Relaxed structures from a DFT study of the gas-phase oxidative addition Ir(EtCp) + HI → IrH(EtCp)I

They can include metastable forms and fragments. Learned potentials proposed many of the starting structures.

A free molecule (7 C, 10 H, 1 I and 1 Ir atoms, singlet), relaxed in ωB97X-D3(BJ):
19
pbc="F F F"
Ir -0.333 0.944 -1.244
C 2.186 -0.702 0.805
H 2.452 -0.092 -0.072
H 3.031 -0.685 1.51
H 2.06 -1.742 0.465
C 0.921 -0.171 1.475
H 0.657 -0.801 2.343
H 1.094 0.844 1.866
C -0.279 -0.122 0.571
C -1.343 0.85 0.64
H -1.394 1.693 1.327
C -2.251 0.554 -0.42
H -3.145 1.12 -0.678
C -1.828 -0.695 -1.045
H -2.319 -1.17 -1.894
C -0.648 -1.121 -0.427
H -0.049 -1.985 -0.712
H 0.024 2.505 -1.213
I 1.164 0.775 -3.296

The reactants' complex (7 C, 10 H, 1 I and 1 Ir atoms, triplet), relaxed in ωB97X-D3(BJ):
19
pbc="F F F"
Ir 1.285 0.866 -0.035
C -2.149 0.164 -1.294
H -3.211 0.391 -1.475
H -1.894 -0.729 -1.887
H -1.54 1 -1.672
C -1.883 -0.058 0.194
H -2.19 0.833 0.765
H -2.507 -0.892 0.564
C -0.445 -0.359 0.524
C 0.445 -1.225 -0.199
H 0.219 -1.735 -1.135
C 1.674 -1.315 0.529
H 2.547 -1.897 0.233
C 1.558 -0.532 1.716
H 2.317 -0.418 2.489
C 0.255 0.073 1.712
H -0.167 0.694 2.501
I 3.048 1.799 -1.611
H 2.637 3.34 -1.92
